Relaxed surfaces of SrPdGa2 (Cmcm)

Miller indices refer to the conventional cell with roughly a = 4.3 Å, b = 10.9 Å, c = 7.2 Å. A slab's termination, or an adsorbate's site, needn't be the most stable one. Unless it was free, the lattice is the bulk crystal's, which may come from another functional.

A (112) slab (16 Ga, 8 Pd and 8 Sr atoms), relaxed in r2SCAN with the first 16 atoms held:
32
Lattice="5.974 0 0 -2.9879 10.8125 0 0 0 25.0481" pbc="T T F"
Ga -1.044 9.199 10.397
Pd 3.667 6.934 10.581
Sr 3.935 1.042 11.035
Ga 3.437 4.384 11.031
Ga 1.044 2.803 11.321
Sr 0.546 6.146 11.316
Pd 0.813 0.254 11.771
Ga 2.537 8.802 11.954
Ga 3.437 6.311 13.094
Pd 2.174 4.047 13.278
Ga 1.943 1.497 13.727
Sr -0.546 8.967 13.732
Sr 5.027 3.259 14.013
Ga 2.537 10.728 14.018
Pd 2.307 8.179 14.467
Ga 1.044 5.914 14.651
Ga 3.151 1.193 7.752
Pd -0.863 9.75 8.028
Sr -0.482 3.761 8.129
Ga -1.109 7.22 8.252
Sr 2.018 8.955 8.361
Ga 2.788 5.583 8.588
Pd 2.355 3.152 9.081
Ga 0.939 0.897 9.262
Ga 2.049 3.403 15.786
Pd 0.633 1.148 15.967
Ga 3.186 9.53 16.46
Sr 3.956 6.158 16.687
Ga 1.109 7.893 16.796
Sr 3.47 0.54 16.92
Pd 0.863 5.363 17.02
Ga -0.164 3.107 17.296

A (130) slab (16 Ga, 8 Pd and 8 Sr atoms), relaxed in r2SCAN:
32
Lattice="7.3804 0 0 0 8.448 0 0 0 25.6714" pbc="T T F"
Pd 5.535 6.753 7.995
Sr 5.535 3.685 8.232
Ga 0.516 5.962 8.556
Ga 3.174 5.962 8.556
Ga 4.092 0.244 8.745
Ga 6.978 0.244 8.745
Sr 1.845 2.843 9.128
Pd 1.845 7.925 9.563
Pd 5.535 1.598 10.4
Sr 5.535 6.691 11.03
Ga 0.444 0.722 11.396
Ga 3.246 0.722 11.396
Ga 4.108 3.55 11.427
Ga 6.962 3.55 11.427
Sr 1.845 5.976 11.985
Pd 1.845 2.684 12.376
Pd 5.535 4.706 13.296
Sr 5.535 1.414 13.687
Ga 0.418 3.839 14.244
Ga 3.272 3.839 14.244
Ga 4.134 6.667 14.275
Ga 6.936 6.667 14.275
Sr 1.845 0.699 14.642
Pd 1.845 5.791 15.272
Pd 5.535 7.913 16.109
Sr 5.535 4.547 16.544
Ga 0.402 7.146 16.926
Ga 3.288 7.146 16.926
Ga 4.206 1.427 17.115
Ga 6.865 1.427 17.115
Sr 1.845 3.704 17.44
Pd 1.845 0.637 17.676
